Relaxed surfaces of CaNi4O8 (R-3m)

Miller indices refer to the conventional cell with roughly a = 5.7 Å, c = 16.7 Å. A slab's termination, or an adsorbate's site, needn't be the most stable one. Unless it was free, the lattice is the bulk crystal's, which may come from another functional.

A (10-14) slab (8 Ca, 32 Ni and 64 O atoms), relaxed in r2SCAN+U with the first 40 atoms held:
104
Lattice="10.2933 0 0 -4.0652 9.4566 0 0 0 27.7554" pbc="T T F"
O 7.044 2.14 12.216
O -1.599 4.443 12.181
O -0.135 6.868 12.216
O 1.515 9.171 12.181
Ni 3.935 0.798 12.556
Ca 0.345 3.162 12.556
Ni 5.492 3.162 12.556
Ni 7.049 5.526 12.556
Ni -1.687 7.891 12.556
Ca 3.459 7.891 12.556
O 2.289 1.882 12.93
O 3.939 4.185 12.896
O 5.403 6.61 12.93
O -3.24 8.913 12.896
O 4.751 2.067 13.878
O 6.206 4.276 13.878
O -2.428 6.795 13.878
O -0.973 9.004 13.878
Ni 1.599 0.642 14.148
Ni 3.156 3.006 14.148
Ni 4.713 5.37 14.148
Ni 6.27 7.734 14.148
O 0.107 1.735 14.418
O 1.562 3.945 14.418
O 3.221 6.464 14.418
O 4.676 8.673 14.418
O 2.373 1.827 15.4
O 4.023 4.129 15.365
O 5.487 6.555 15.4
O -3.156 8.858 15.365
Ni 9.557 0.485 15.74
Ni 0.821 2.849 15.74
Ca 5.967 2.849 15.74
Ni 2.378 5.213 15.74
Ca -1.212 7.577 15.74
Ni 3.935 7.577 15.74
O 7.912 1.569 16.114
O -0.732 3.871 16.08
O 0.732 6.297 16.114
O 2.382 8.6 16.08
O 2.842 1.541 7.811
O 5.956 6.27 7.81
Ni 0.936 1.267 7.984
Ni 4.05 5.996 7.984
O 4.047 4.13 8.191
O -3.132 8.858 8.191
O -0.763 2.145 8.298
O 2.351 6.873 8.298
O 1.11 4.355 8.374
O 4.223 9.083 8.373
Ni 2.628 3.149 8.64
Ni 5.742 7.877 8.639
Ca 6.179 4.262 8.858
Ca -1 8.99 8.858
Ni 8.677 1.045 9.512
Ni -0.052 3.381 9.514
Ni 1.498 5.773 9.512
Ni 3.062 8.109 9.514
O 7.012 2.178 9.737
O 1.37 2.28 9.671
O -1.703 4.476 9.718
O -0.167 6.906 9.737
O 4.484 7.008 9.671
O 1.411 9.205 9.718
O -0.938 2.298 10.767
O 0.626 4.65 10.752
O 2.176 7.026 10.767
O 3.74 9.378 10.752
Ni 6.25 0.978 10.961
Ni 7.827 3.302 10.992
Ni -0.929 5.706 10.961
Ni 0.648 8.03 10.992
O 4.785 2.043 11.245
O 6.259 4.257 11.219
O -2.395 6.771 11.245
O -0.921 8.985 11.219
O 0.075 1.743 17.062
O 1.546 3.944 17.085
O 3.189 6.471 17.062
O 4.66 8.672 17.085
Ni 7.204 0.34 17.338
Ni 8.762 2.7 17.346
Ni 0.025 5.068 17.338
Ni 1.583 7.428 17.346
O 5.696 1.392 17.486
O -1.484 6.12 17.486
O 7.222 3.683 17.611
O 0.043 8.412 17.611
O 7.999 1.498 18.561
O -0.686 3.838 18.596
O 0.819 6.226 18.561
O 2.428 8.566 18.596
Ca 1.288 2.444 18.742
Ca 4.402 7.173 18.742
Ni 4.77 0.341 18.87
Ni 6.329 2.644 18.865
Ni 7.885 5.069 18.87
Ni -0.85 7.373 18.865
O 2.789 0.682 19.045
O 5.904 5.411 19.045
O 5.699 4.19 19.72
O -1.481 8.918 19.72
O 5.421 1.644 20.051
O -1.758 6.371 20.052

A (0001) slab with O added as an adsorbate (4 Ca, 16 Ni and 33 O atoms, net moment 0.1 μB), relaxed in RPBE with the first 35 atoms held:
53
Lattice="5.7979 0 0 0 10.0408 0 0 0 26.3243" pbc="T T F"
Ca 0 0.118 6.589
O 0 8.507 7.991
O 1.4 0.855 8.061
O 4.398 0.855 8.061
O 2.899 8.377 8.057
O 0 3.373 8.152
O 2.899 3.456 8.171
O 1.433 5.85 8.163
O 4.365 5.85 8.163
Ni 2.899 6.705 9.044
Ni 1.454 9.225 9.048
Ni 4.344 9.225 9.048
Ni 0 1.724 9.117
Ni 2.899 1.737 9.149
Ni 1.446 4.216 9.118
Ni 4.352 4.216 9.118
Ni 0 6.693 9.111
O 0 0.026 10.03
O 1.473 7.588 10.021
O 4.325 7.588 10.021
O 1.364 2.576 10.13
O 4.434 2.576 10.13
O 2.899 5.07 10.056
O 2.899 9.944 10.063
O 0 4.93 10.159
Ca 0 3.352 11.944
Ca 2.899 8.354 11.881
O 2.899 6.776 13.665
O 1.535 9.129 13.694
O 4.263 9.129 13.694
O 2.899 1.638 13.795
O 0 1.762 13.761
O 1.426 4.117 13.803
O 4.372 4.117 13.803
O 0 6.635 13.768
Ni 2.899 5.016 14.713
Ni 1.452 7.489 14.701
Ni 4.346 7.489 14.701
Ni 0 9.973 14.692
Ni 2.899 9.981 14.704
Ni 1.47 2.451 14.768
Ni 4.328 2.451 14.768
Ni 0 5.02 14.794
O 0 8.265 15.643
O 1.474 5.868 15.663
O 4.324 5.868 15.663
O 2.899 8.329 15.66
O 1.537 0.797 15.751
O 4.261 0.797 15.751
O 2.899 3.201 15.798
O 0 3.202 15.92
Ca 2.899 1.665 17.302
O 0 2.897 17.258

A (0001) slab with CO added as an adsorbate (1 C, 4 Ca, 16 Ni and 33 O atoms), relaxed in RPBE with the first 35 atoms held:
54
Lattice="5.7979 0 0 0 10.0408 0 0 0 26.3243" pbc="T T F"
Ca 0 0.118 6.589
O 0 8.507 7.991
O 1.4 0.855 8.061
O 4.398 0.855 8.061
O 2.899 8.377 8.057
O 0 3.373 8.152
O 2.899 3.456 8.171
O 1.433 5.85 8.163
O 4.365 5.85 8.163
Ni 2.899 6.705 9.044
Ni 1.454 9.225 9.048
Ni 4.344 9.225 9.048
Ni 0 1.724 9.117
Ni 2.899 1.737 9.149
Ni 1.446 4.216 9.118
Ni 4.352 4.216 9.118
Ni 0 6.693 9.111
O 0 0.026 10.03
O 1.473 7.588 10.021
O 4.325 7.588 10.021
O 1.364 2.576 10.13
O 4.434 2.576 10.13
O 2.899 5.07 10.056
O 2.899 9.944 10.063
O 0 4.93 10.159
Ca 0 3.352 11.944
Ca 2.899 8.354 11.881
O 2.899 6.776 13.665
O 1.535 9.129 13.694
O 4.263 9.129 13.694
O 2.899 1.638 13.795
O 0 1.762 13.761
O 1.426 4.117 13.803
O 4.372 4.117 13.803
O 0 6.635 13.768
Ni 1.441 2.487 14.746
Ni 2.904 4.999 14.725
Ni 1.45 7.476 14.704
Ni 4.351 7.474 14.705
Ni 2.898 9.996 14.699
Ni 5.797 9.964 14.659
Ni 4.372 2.481 14.758
Ni 0.012 4.962 14.763
O 0.002 8.26 15.645
O 1.47 0.832 15.749
O 1.465 5.83 15.663
O 4.34 5.832 15.667
O 2.9 8.332 15.664
O 4.322 0.828 15.754
O 2.899 3.194 15.863
Ca 2.894 1.49 17.226
O 1.165 0.141 19.025
O 4.617 0.142 19.03
C 5.79 0.122 19

A (0001) slab with CO added as an adsorbate (1 C, 4 Ca, 16 Ni and 33 O atoms, net moment 0.3 μB), relaxed in RPBE with the first 35 atoms held:
54
Lattice="5.7979 0 0 0 10.0408 0 0 0 26.3243" pbc="T T F"
Ca 0 0.118 6.589
O 0 8.507 7.991
O 1.4 0.855 8.061
O 4.398 0.855 8.061
O 2.899 8.377 8.057
O 0 3.373 8.152
O 2.899 3.456 8.171
O 1.433 5.85 8.163
O 4.365 5.85 8.163
Ni 2.899 6.705 9.044
Ni 1.454 9.225 9.048
Ni 4.344 9.225 9.048
Ni 0 1.724 9.117
Ni 2.899 1.737 9.149
Ni 1.446 4.216 9.118
Ni 4.352 4.216 9.118
Ni 0 6.693 9.111
O 0 0.026 10.03
O 1.473 7.588 10.021
O 4.325 7.588 10.021
O 1.364 2.576 10.13
O 4.434 2.576 10.13
O 2.899 5.07 10.056
O 2.899 9.944 10.063
O 0 4.93 10.159
Ca 0 3.352 11.944
Ca 2.899 8.354 11.881
O 2.899 6.776 13.665
O 1.535 9.129 13.694
O 4.263 9.129 13.694
O 2.899 1.638 13.795
O 0 1.762 13.761
O 1.426 4.117 13.803
O 4.372 4.117 13.803
O 0 6.635 13.768
Ni 2.899 5.012 14.711
Ni 1.453 7.49 14.706
Ni 4.345 7.49 14.706
Ni 0 9.971 14.677
Ni 2.899 9.984 14.709
Ni 1.445 2.48 14.776
Ni 4.353 2.48 14.776
Ni 0 5 14.781
O 1.467 5.855 15.662
O 4.331 5.855 15.662
O 0 8.253 15.653
O 2.899 8.333 15.672
O 1.498 0.812 15.759
O 4.299 0.812 15.759
O 2.899 3.2 15.829
O 0.001 3.328 15.767
Ca 2.896 1.553 17.256
C 2.793 3.886 18.878
O 2.752 4.964 19.235

A (0001) slab with CO added as an adsorbate (1 C, 4 Ca, 16 Ni and 33 O atoms, net moment 0.8 μB), relaxed in RPBE with the first 35 atoms held:
54
Lattice="5.7979 0 0 0 10.0408 0 0 0 26.3243" pbc="T T F"
Ca 0 0.118 6.589
O 0 8.507 7.991
O 1.4 0.855 8.061
O 4.398 0.855 8.061
O 2.899 8.377 8.057
O 0 3.373 8.152
O 2.899 3.456 8.171
O 1.433 5.85 8.163
O 4.365 5.85 8.163
Ni 2.899 6.705 9.044
Ni 1.454 9.225 9.048
Ni 4.344 9.225 9.048
Ni 0 1.724 9.117
Ni 2.899 1.737 9.149
Ni 1.446 4.216 9.118
Ni 4.352 4.216 9.118
Ni 0 6.693 9.111
O 0 0.026 10.03
O 1.473 7.588 10.021
O 4.325 7.588 10.021
O 1.364 2.576 10.13
O 4.434 2.576 10.13
O 2.899 5.07 10.056
O 2.899 9.944 10.063
O 0 4.93 10.159
Ca 0 3.352 11.944
Ca 2.899 8.354 11.881
O 2.899 6.776 13.665
O 1.535 9.129 13.694
O 4.263 9.129 13.694
O 2.899 1.638 13.795
O 0 1.762 13.761
O 1.426 4.117 13.803
O 4.372 4.117 13.803
O 0 6.635 13.768
Ni 2.899 4.989 14.671
Ni 1.45 7.48 14.697
Ni 4.348 7.48 14.697
Ni 0 10.017 14.665
Ni 2.899 9.962 14.704
Ni 1.535 2.445 14.753
Ni 4.263 2.445 14.753
Ni 0 4.987 14.78
O 1.487 5.835 15.646
O 4.311 5.835 15.646
O 0 8.311 15.61
O 1.563 0.808 15.721
O 4.235 0.808 15.721
O 2.899 8.321 15.66
O 0 3.106 15.999
C 0 2.891 17.365
Ca 2.899 1.501 17.502
O 1.126 2.793 17.937
O 4.671 2.793 17.937
